Relaxed crystal structures

W3SiN5 (P-6m2), relaxed in r2SCAN:
{"group": "P-6m2", "cell": {"a": 2.912, "c": 12.206}, "sites": [["W", "1a", 0, 0, 0], ["W", "2g", 0, 0, 0.2336], ["Si", "1d", "1/3", "2/3", 0.5], ["N", "1b", 0, 0, 0.5], ["N", "2h", "1/3", "2/3", 0.3319], ["N", "2i", "2/3", "1/3", 0.1097]]}

W3SiN5 (P-31m), relaxed in r2SCAN:
{"group": "P-31m", "cell": {"a": 4.939, "c": 27.578}, "sites": [["W", "2c", "1/3", "2/3", 0], ["N", "6k", 0.3397, 0, 0.0537], ["W", "6k", 0.6736, 0, 0.101], ["N", "6k", 0.3396, 0, 0.1482], ["W", "4h", "1/3", "2/3", 0.202], ["N", "6k", 0.6609, 0, 0.2555], ["W", "6k", 0.3299, 0, 0.3027], ["N", "6k", 0.6658, 0, 0.3487], ["Si", "6k", 0.6665, 0, 0.4116], ["N", "2e", 0, 0, 0.43], ["N", "4h", "1/3", "2/3", 0.4302]]}

W3SiN5 (P321), relaxed in r2SCAN:
{"group": "P321", "cell": {"a": 4.937, "c": 27.632}, "sites": [["W", "2d", "1/3", "2/3", 0.0005], ["N", "6g", 0.3375, -0.0001, 0.0528], ["W", "2c", 0, 0, 0.0986], ["W", "2d", "1/3", "2/3", 0.1033], ["W", "2d", "2/3", "1/3", 0.1009], ["N", "6g", 0.3329, 0.0041, 0.1492], ["W", "2c", 0, 0, 0.2016], ["W", "2d", "2/3", "1/3", 0.2019], ["N", "6g", 0.333, 0.0032, 0.2546], ["W", "2c", 0, 0, 0.3035], ["W", "2d", "1/3", "2/3", 0.3014], ["W", "2d", "2/3", "1/3", 0.3035], ["N", "6g", 0.3334, -0.0006, 0.3486], ["Si", "6g", 0.3333, -0.0002, 0.4113], ["N", "6g", 0.6668, 0.0001, 0.4298]]}

W3SiN5 (P-3), relaxed in r2SCAN:
{"group": "P-3", "cell": {"a": 4.936, "c": 26.864}, "sites": [["W", "2d", "1/3", "2/3", 0.0005], ["N", "6g", 0.3336, 0.0007, 0.0542], ["W", "2c", 0, 0, 0.1015], ["W", "2d", "1/3", "2/3", 0.1057], ["W", "2d", "2/3", "1/3", 0.1035], ["N", "6g", 0.334, 0.0004, 0.153], ["W", "2c", 0, 0, 0.2069], ["W", "2d", "2/3", "1/3", 0.2074], ["N", "6g", 0.6656, -0.001, 0.2614], ["W", "2c", 0, 0, 0.3111], ["W", "2d", "1/3", "2/3", 0.3092], ["W", "2d", "2/3", "1/3", 0.3112], ["N", "6g", 0.6666, -0.0002, 0.3577], ["Si", "6g", 0.6665, -0.0002, 0.4222], ["N", "6g", 0.3334, 0.0001, 0.4412]]}

W3SiN5 (P-62m), relaxed in r2SCAN:
{"group": "P-62m", "cell": {"a": 4.953, "c": 10.528}, "sites": [["N", "3f", 0.3254, 0, 0], ["W", "6i", 0.6606, 0, 0.1353], ["N", "6i", 0.3104, 0, 0.2571], ["Si", "2e", 0, 0, 0.3489], ["N", "1b", 0, 0, 0.5]]}

W3SiN5 (P-31m), relaxed in r2SCAN:
{"group": "P-31m", "cell": {"a": 4.932, "c": 26.922}, "sites": [["W", "2c", "1/3", "2/3", 0], ["N", "6k", 0.3336, 0, 0.0545], ["W", "2e", 0, 0, 0.1039], ["W", "4h", "1/3", "2/3", 0.1038], ["N", "6k", 0.3331, 0, 0.1532], ["W", "4h", "1/3", "2/3", 0.2076], ["N", "6k", 0.6673, 0, 0.2618], ["W", "2e", 0, 0, 0.3095], ["W", "4h", "1/3", "2/3", 0.3114], ["N", "6k", 0.6669, 0, 0.358], ["Si", "6k", 0.6668, 0, 0.4223], ["N", "6k", 0.3334, 0, 0.4413]]}

W3SiN5 (R3m), relaxed in r2SCAN:
{"group": "R3m", "cell": {"a": 2.874, "c": 38.712}, "sites": [["N", "3a", 0, 0, 0.6667], ["W", "3a", 0, 0, 0.0297], ["N", "3a", 0, 0, 0.7339], ["W", "3a", 0, 0, 0.1042], ["N", "3a", 0, 0, 0.4778], ["W", "3a", 0, 0, 0.1793], ["N", "3a", 0, 0, 0.5449], ["Si", "3a", 0, 0, 0.591], ["N", "3a", 0, 0, 0.9345]]}

W2N3 (P63/mmc), relaxed in r2SCAN:
{"group": "P6_3/mmc", "cell": {"a": 2.893, "c": 15.418}, "sites": [["W", "4e", 0, 0, 0.1553], ["N", "2c", "1/3", "2/3", 0.25], ["N", "4f", "1/3", "2/3", 0.0832]]}

W3SiN5 (P-3), relaxed in r2SCAN:
{"group": "P-3", "cell": {"a": 4.93, "c": 27.619}, "sites": [["W", "2d", "1/3", "2/3", 0.0005], ["N", "6g", 0.3336, 0.0007, 0.0527], ["W", "2c", 0, 0, 0.0987], ["W", "2d", "1/3", "2/3", 0.1029], ["W", "2d", "2/3", "1/3", 0.1007], ["N", "6g", 0.334, 0.0004, 0.1489], ["W", "2c", 0, 0, 0.2013], ["W", "2d", "2/3", "1/3", 0.2018], ["N", "6g", 0.6656, -0.0011, 0.2545], ["W", "2c", 0, 0, 0.3027], ["W", "2d", "1/3", "2/3", 0.3009], ["W", "2d", "2/3", "1/3", 0.3028], ["N", "6g", 0.6663, -0.0005, 0.3484], ["Si", "6g", 0.6665, -0.0002, 0.4116], ["N", "2c", 0, 0, 0.4305], ["N", "2d", "1/3", "2/3", 0.4306], ["N", "2d", "2/3", "1/3", 0.4305]]}

W3SiN5 (P312), relaxed in r2SCAN:
{"group": "P312", "cell": {"a": 4.936, "c": 26.868}, "sites": [["W", "1c", "1/3", "2/3", 0], ["W", "1e", "2/3", "1/3", 0], ["N", "6l", 0.3335, 0.0006, 0.0542], ["W", "2g", 0, 0, 0.1015], ["W", "2h", "1/3", "2/3", 0.1057], ["W", "2i", "2/3", "1/3", 0.1036], ["N", "6l", 0.3338, 0.0002, 0.153], ["W", "2g", 0, 0, 0.2069], ["W", "2i", "2/3", "1/3", 0.2074], ["N", "6l", 0.6657, -0.001, 0.2614], ["W", "2g", 0, 0, 0.3111], ["W", "2h", "1/3", "2/3", 0.3092], ["W", "2i", "2/3", "1/3", 0.3112], ["N", "6l", 0.6666, -0.0002, 0.3577], ["Si", "6l", 0.6665, -0.0002, 0.4222], ["N", "6l", 0.3333, 0.0001, 0.4412]]}

W3SiN5 (P-3), relaxed in r2SCAN+rVV10:
{"group": "P-3", "cell": {"a": 4.927, "c": 26.587}, "sites": [["W", "2d", "1/3", "2/3", 0.0005], ["N", "6g", 0.3332, 0.0007, 0.0545], ["W", "2c", 0, 0, 0.1023], ["W", "2d", "1/3", "2/3", 0.1066], ["W", "2d", "2/3", "1/3", 0.1044], ["N", "6g", 0.334, 0, 0.1544], ["W", "2c", 0, 0, 0.2086], ["W", "2d", "2/3", "1/3", 0.2091], ["N", "6g", 0.6652, -0.0015, 0.2635], ["W", "2c", 0, 0, 0.3137], ["W", "2d", "1/3", "2/3", 0.3118], ["W", "2d", "2/3", "1/3", 0.3138], ["N", "6g", 0.6665, -0.0002, 0.3608], ["Si", "6g", 0.6665, -0.0002, 0.4259], ["N", "6g", 0.3333, 0.0001, 0.4451]]}

W5N6 (P6322), relaxed in r2SCAN:
{"group": "P6_322", "cell": {"a": 4.883, "c": 11.186}, "sites": [["W", "2a", 0, 0, 0], ["W", "4f", "1/3", "2/3", -0.0047], ["W", "2b", 0, 0, 0.25], ["W", "2c", "1/3", "2/3", 0.25], ["N", "12i", 0.3336, 0.0008, 0.1193]]}

W3SiN5 (C2/m), relaxed in r2SCAN:
{"group": "C2/m", "cell": {"a": 53.744, "b": 2.853, "c": 4.981, "beta": 94.42}, "sites": [["W", "4i", 0.0939, 0, 0.0816], ["W", "4i", 0.145, 0, 0.143], ["W", "4i", 0.197, 0, 0.2053], ["W", "4i", 0.2506, 0, 0.2507], ["W", "4i", 0.3051, 0, 0.292], ["W", "4i", 0.4043, 0, 0.4221], ["Si", "4i", 0.0388, 0, 0.3662], ["Si", "4i", 0.4613, 0, 0.1357], ["N", "4i", 0.0292, 0, 0.6896], ["N", "4i", 0.0713, 0, 0.3964], ["N", "4i", 0.1187, 0, 0.425], ["N", "4i", 0.1723, 0, 0.8627], ["N", "4i", 0.2214, 0, 0.8907], ["N", "4i", 0.278, 0, 0.6047], ["N", "4i", 0.3284, 0, 0.6532], ["N", "4i", 0.3808, 0, 0.0601], ["N", "4i", 0.429, 0, 0.1097], ["N", "4i", 0.4704, 0, 0.8099]]}
